Relaxed structures from a DFT study of S at the Σ13 (431)[-111] symmetric tilt grain boundary in fcc Cu

They can include metastable forms and reference structures, such as a clean host or a free molecule. Learned potentials proposed many of the starting structures, and made any amorphous part.

A slab (203 Cu and 1 S atoms), relaxed in r2SCAN with the first 30 atoms held:
204
Lattice="8.2576 5.2632 0 -2.0644 10.5264 0 0 0 36.46" pbc="T T F"
Cu -0.029 3.389 15.951
Cu 2.035 8.652 15.951
Cu 4.101 13.914 15.951
Cu 2.105 2.071 16.213
Cu 4.17 7.334 16.213
Cu 6.234 12.597 16.213
Cu 0.033 5.803 16.358
Cu 6.226 5.803 16.358
Cu 2.098 11.066 16.358
Cu -0.005 1.479 17.526
Cu 4.051 5.285 17.508
Cu 2.059 6.742 17.526
Cu -0.078 10.548 17.508
Cu 6.115 10.548 17.508
Cu 4.125 12.004 17.526
Cu 4.105 2.859 17.551
Cu 1.799 4.215 17.596
Cu -0.025 8.122 17.551
Cu 6.169 8.122 17.551
Cu 3.864 9.479 17.596
Cu 5.928 14.742 17.596
Cu 0.005 5.762 18.693
Cu 6.199 5.762 18.693
Cu 2.071 11.025 18.693
Cu 2.086 2.026 18.859
Cu 4.151 7.29 18.859
Cu 6.215 12.553 18.859
Cu -0.052 3.346 19.14
Cu 2.012 8.609 19.14
Cu 4.077 13.871 19.14
Cu 4.171 4.81 6.501
Cu 0.042 10.073 6.501
Cu 6.235 10.073 6.501
Cu 0.016 3.4 6.798
Cu 2.08 8.662 6.798
Cu 4.145 13.927 6.798
Cu 2.07 1.973 7.097
Cu 4.134 7.236 7.097
Cu 6.199 12.5 7.097
Cu 0.017 5.82 7.393
Cu 6.21 5.82 7.395
Cu 2.081 11.083 7.394
Cu 2.071 4.392 7.724
Cu 4.135 9.655 7.725
Cu 6.2 14.919 7.726
Cu 4.127 2.947 8.061
Cu -0.002 8.21 8.062
Cu 6.191 8.21 8.062
Cu 0 1.537 8.406
Cu 2.065 6.799 8.405
Cu 4.129 12.062 8.405
Cu 4.126 5.414 8.818
Cu -0.003 10.678 8.818
Cu 6.19 10.678 8.817
Cu 0.013 3.987 9.158
Cu 6.207 3.987 9.158
Cu 2.078 9.25 9.158
Cu 2.074 2.582 9.515
Cu 4.138 7.845 9.515
Cu 6.203 13.108 9.514
Cu 0.024 6.424 9.844
Cu 6.217 6.424 9.845
Cu 2.088 11.687 9.844
Cu 2.082 5.008 10.208
Cu 4.146 10.271 10.208
Cu 6.211 15.534 10.209
Cu 4.141 3.581 10.531
Cu 0.012 8.844 10.531
Cu 6.205 8.844 10.531
Cu 0.02 2.169 10.909
Cu 2.084 7.432 10.909
Cu 4.148 12.695 10.908
Cu 4.155 6.022 11.251
Cu 0.026 11.286 11.251
Cu 6.219 11.286 11.251
Cu 0.022 4.594 11.589
Cu 6.216 4.593 11.589
Cu 2.086 9.856 11.589
Cu 2.074 3.184 11.972
Cu 4.139 8.447 11.972
Cu 6.203 13.71 11.972
Cu 0.031 7.027 12.297
Cu 6.224 7.027 12.299
Cu 2.096 12.29 12.298
Cu 0.039 0.352 12.67
Cu 2.104 5.616 12.67
Cu 4.168 10.879 12.669
Cu 4.141 4.177 12.953
Cu 0.012 9.44 12.953
Cu 6.205 9.441 12.954
Cu 0.019 2.777 13.398
Cu 2.083 8.04 13.398
Cu 4.147 13.304 13.398
Cu 2.107 1.382 13.716
Cu 4.171 6.645 13.715
Cu 6.236 11.909 13.716
Cu 0.046 5.194 14.009
Cu 6.239 5.194 14.009
Cu 2.11 10.458 14.01
Cu 2.052 3.798 14.466
Cu 4.116 9.062 14.465
Cu 6.181 14.325 14.466
Cu 0.03 7.639 14.771
Cu 6.224 7.64 14.772
Cu 2.094 12.903 14.771
Cu 0.075 0.945 15.133
Cu 2.14 6.208 15.133
Cu 4.203 11.472 15.131
Cu 4.161 4.747 15.293
Cu 0.032 10.009 15.294
Cu 6.226 10.009 15.294
Cu 4.116 4.696 19.725
Cu -0.013 9.959 19.724
Cu 6.179 9.957 19.725
Cu 0.039 0.893 19.917
Cu 2.106 6.155 19.912
Cu 4.169 11.419 19.916
Cu 0.004 7.592 20.291
Cu 6.195 7.591 20.296
Cu 2.066 12.855 20.292
Cu 2.022 3.753 20.601
Cu 4.086 9.016 20.601
Cu 6.151 14.279 20.599
Cu 0.004 5.144 21.042
Cu 6.197 5.146 21.044
Cu 2.068 10.409 21.043
Cu 2.072 1.327 21.337
Cu 4.135 6.592 21.339
Cu 6.203 11.853 21.337
Cu -0.011 2.722 21.667
Cu 2.056 7.987 21.666
Cu 4.12 13.249 21.664
Cu 4.111 4.13 22.086
Cu -0.019 9.393 22.089
Cu 6.176 9.392 22.09
Cu 0.003 0.301 22.387
Cu 2.067 5.564 22.383
Cu 4.134 10.826 22.382
Cu -0.004 6.975 22.757
Cu 6.19 6.975 22.766
Cu 2.062 12.24 22.759
Cu 2.048 3.133 23.084
Cu 4.114 8.4 23.091
Cu 6.174 13.657 23.087
Cu -0.009 4.541 23.461
Cu 6.185 4.54 23.461
Cu 2.056 9.807 23.463
Cu 4.121 5.967 23.796
Cu -0.006 11.233 23.799
Cu 6.185 11.229 23.8
Cu -0.007 2.12 24.145
Cu 2.055 7.384 24.136
Cu 4.118 12.643 24.143
Cu 4.115 3.536 24.513
Cu -0.014 8.795 24.511
Cu 6.183 8.796 24.524
Cu 2.055 4.957 24.845
Cu 6.182 15.48 24.845
Cu 4.117 10.227 24.851
Cu -0.014 6.366 25.204
Cu 6.184 6.363 25.219
Cu 2.055 11.639 25.211
Cu 2.054 2.529 25.549
Cu 4.109 7.785 25.54
Cu 6.177 13.041 25.552
Cu -0.008 3.939 25.914
Cu 2.046 9.202 25.911
Cu 4.113 14.456 25.913
Cu -0.014 10.627 26.248
Cu 4.115 5.362 26.26
Cu 6.176 10.622 26.258
Cu -0.011 1.513 26.601
Cu 2.042 6.78 26.593
Cu 4.123 12.06 26.625
Cu -0.025 8.188 26.947
Cu 4.111 2.941 26.965
Cu 6.166 8.18 26.963
Cu 2.069 4.354 27.297
Cu 4.111 9.609 27.276
Cu 6.189 14.85 27.27
Cu 6.159 5.742 27.639
Cu -0.042 5.762 27.637
Cu 2.033 11.024 27.636
Cu 2.017 1.892 28.034
Cu 4.071 7.169 28.01
Cu 6.155 12.403 28.073
Cu -0.049 3.309 28.378
Cu 2.023 8.563 28.379
Cu 4.079 13.838 28.423
Cu -0.013 10.006 28.717
Cu 6.159 9.969 28.741
Cu 4.117 4.767 28.785
Cu 0.021 0.932 29.051
Cu 2.038 6.182 29.052
Cu 4.099 11.43 29.053
Cu 6.133 7.544 29.395
Cu -0.045 7.6 29.361
Cu 1.989 12.811 29.353
Cu 2.029 3.755 29.642
Cu 4.096 9.004 29.639
Cu 6.186 14.291 29.671
Cu -0.001 5.167 29.952
S 6.414 5.191 29.98
Cu 2.075 10.402 29.961

A slab (204 Cu and 1 S atoms), relaxed in r2SCAN with the first 30 atoms held:
205
Lattice="8.2576 5.2632 0 -2.0644 10.5264 0 0 0 36.46" pbc="T T F"
Cu -0.029 3.389 15.951
Cu 2.035 8.652 15.951
Cu 4.101 13.914 15.951
Cu 2.105 2.071 16.213
Cu 4.17 7.334 16.213
Cu 6.234 12.597 16.213
Cu 0.033 5.803 16.358
Cu 6.226 5.803 16.358
Cu 2.098 11.066 16.358
Cu -0.005 1.479 17.526
Cu 4.051 5.285 17.508
Cu 2.059 6.742 17.526
Cu -0.078 10.548 17.508
Cu 6.115 10.548 17.508
Cu 4.125 12.004 17.526
Cu 4.105 2.859 17.551
Cu 1.799 4.215 17.596
Cu -0.025 8.122 17.551
Cu 6.169 8.122 17.551
Cu 3.864 9.479 17.596
Cu 5.928 14.742 17.596
Cu 0.005 5.762 18.693
Cu 6.199 5.762 18.693
Cu 2.071 11.025 18.693
Cu 2.086 2.026 18.859
Cu 4.151 7.29 18.859
Cu 6.215 12.553 18.859
Cu -0.052 3.346 19.14
Cu 2.012 8.609 19.14
Cu 4.077 13.871 19.14
S 2.121 3.679 5.651
Cu 4.065 4.733 6.405
Cu 0.059 10.017 6.488
Cu 6.226 10.111 6.496
Cu 0.046 3.463 6.686
Cu 2.089 8.636 6.812
Cu 4.136 13.926 6.796
Cu 2.12 1.911 7.015
Cu 4.136 7.213 7.103
Cu 6.198 12.529 7.096
Cu 6.153 5.789 7.365
Cu -0.009 5.868 7.422
Cu 2.102 11.047 7.412
Cu 4.143 9.633 7.73
Cu 6.199 14.94 7.717
Cu 2.051 4.456 7.806
Cu 6.231 8.212 8.009
Cu 4.149 2.933 8.11
Cu -0.002 8.223 8.089
Cu -0.006 1.552 8.37
Cu 4.138 12.052 8.401
Cu 2.072 6.832 8.463
Cu 4.143 5.408 8.802
Cu -0.003 10.702 8.792
Cu 6.191 10.676 8.814
Cu -0.006 3.976 9.145
Cu 6.21 3.987 9.149
Cu 2.081 9.252 9.176
Cu 2.061 2.573 9.502
Cu 4.159 7.846 9.511
Cu 6.203 13.114 9.518
Cu 6.227 6.43 9.827
Cu 2.084 11.685 9.848
Cu 0.025 6.42 9.856
Cu 2.082 5.003 10.209
Cu 4.151 10.272 10.209
Cu 6.212 15.54 10.194
Cu 4.135 3.584 10.535
Cu 6.203 8.843 10.528
Cu 0.014 8.856 10.534
Cu 0.019 2.168 10.906
Cu 2.091 7.439 10.931
Cu 4.147 12.699 10.91
Cu 4.16 6.027 11.247
Cu 6.219 11.287 11.248
Cu 0.022 11.284 11.252
Cu 0.02 4.589 11.591
Cu 6.215 4.598 11.577
Cu 2.091 9.863 11.594
Cu 2.073 3.181 11.975
Cu 4.14 8.45 11.976
Cu 6.203 13.714 11.974
Cu 0.032 7.028 12.296
Cu 6.225 7.029 12.292
Cu 2.092 12.293 12.298
Cu 0.039 0.352 12.664
Cu 2.103 5.613 12.667
Cu 4.17 10.883 12.671
Cu 4.141 4.181 12.951
Cu 0.014 9.44 12.956
Cu 6.205 9.443 12.951
Cu 0.018 2.778 13.399
Cu 2.08 8.045 13.405
Cu 4.145 13.307 13.395
Cu 2.106 1.383 13.717
Cu 4.171 6.647 13.715
Cu 6.236 11.911 13.713
Cu 0.045 5.195 14.01
Cu 6.239 5.197 14.004
Cu 2.111 10.461 14.012
Cu 2.052 3.801 14.469
Cu 4.116 9.064 14.468
Cu 6.18 14.328 14.467
Cu 0.028 7.639 14.773
Cu 6.223 7.641 14.77
Cu 2.094 12.905 14.771
Cu 0.073 0.946 15.132
Cu 2.138 6.21 15.129
Cu 4.205 11.474 15.132
Cu 4.162 4.749 15.293
Cu 0.031 10.01 15.296
Cu 6.225 10.011 15.293
Cu 4.114 4.695 19.724
Cu -0.016 9.958 19.723
Cu 6.178 9.957 19.724
Cu 0.04 0.893 19.914
Cu 2.104 6.156 19.915
Cu 4.168 11.419 19.915
Cu 0.001 7.591 20.291
Cu 6.195 7.591 20.293
Cu 2.066 12.855 20.292
Cu 2.02 3.753 20.602
Cu 4.084 9.015 20.602
Cu 6.148 14.279 20.602
Cu 0.002 5.144 21.045
Cu 6.196 5.146 21.045
Cu 2.066 10.408 21.045
Cu 2.07 1.326 21.339
Cu 4.135 6.589 21.34
Cu 6.199 11.853 21.339
Cu -0.012 2.723 21.669
Cu 2.052 7.985 21.668
Cu 4.117 13.25 21.667
Cu 4.108 4.129 22.088
Cu -0.021 9.392 22.088
Cu 6.172 9.392 22.089
Cu 0.001 0.3 22.385
Cu 2.066 5.563 22.386
Cu 4.13 10.827 22.385
Cu -0.005 6.976 22.757
Cu 6.188 6.976 22.759
Cu 2.059 12.239 22.758
Cu 2.044 3.131 23.089
Cu 4.108 8.395 23.09
Cu 6.173 13.658 23.09
Cu -0.013 4.542 23.465
Cu 6.18 4.542 23.465
Cu 2.052 9.805 23.465
Cu 4.118 5.968 23.801
Cu -0.01 11.231 23.801
Cu 6.183 11.232 23.801
Cu -0.012 2.121 24.144
Cu 2.052 7.384 24.143
Cu 4.116 12.647 24.143
Cu 4.11 3.533 24.515
Cu -0.019 8.796 24.515
Cu 6.174 8.797 24.515
Cu 2.049 4.954 24.849
Cu 4.114 10.218 24.848
Cu 6.177 15.481 24.849
Cu -0.014 6.37 25.208
Cu 6.179 6.37 25.208
Cu 2.05 11.633 25.208
Cu 2.044 2.521 25.557
Cu 4.108 7.784 25.556
Cu 6.172 13.047 25.556
Cu -0.022 3.938 25.915
Cu 6.171 3.937 25.915
Cu 2.042 9.201 25.915
Cu 4.106 5.361 26.257
Cu -0.022 10.624 26.257
Cu 6.171 10.624 26.257
Cu -0.016 1.517 26.606
Cu 2.049 6.78 26.605
Cu 4.113 12.043 26.605
Cu 4.102 2.932 26.952
Cu -0.027 8.195 26.952
Cu 6.166 8.195 26.952
Cu 2.04 4.341 27.29
Cu 4.104 9.605 27.29
Cu 6.169 14.868 27.29
Cu -0.041 5.765 27.642
Cu 6.152 5.765 27.641
Cu 2.024 11.028 27.642
Cu 2.027 1.888 28.057
Cu 4.091 7.152 28.056
Cu 6.155 12.415 28.056
Cu -0.039 3.301 28.392
Cu 2.025 8.564 28.393
Cu 4.09 13.827 28.392
Cu 4.098 4.745 28.735
Cu -0.031 10.008 28.736
Cu 6.162 10.008 28.736
Cu -0.023 0.909 29.057
Cu 2.041 6.172 29.057
Cu 4.106 11.436 29.058
Cu -0.031 7.587 29.364
Cu 6.163 7.588 29.364
Cu 2.034 12.851 29.364
Cu 2.041 3.755 29.655
Cu 4.106 9.018 29.655
Cu 6.169 14.281 29.655
Cu 0.004 5.16 29.959
Cu 6.198 5.159 29.958
Cu 2.069 10.423 29.959
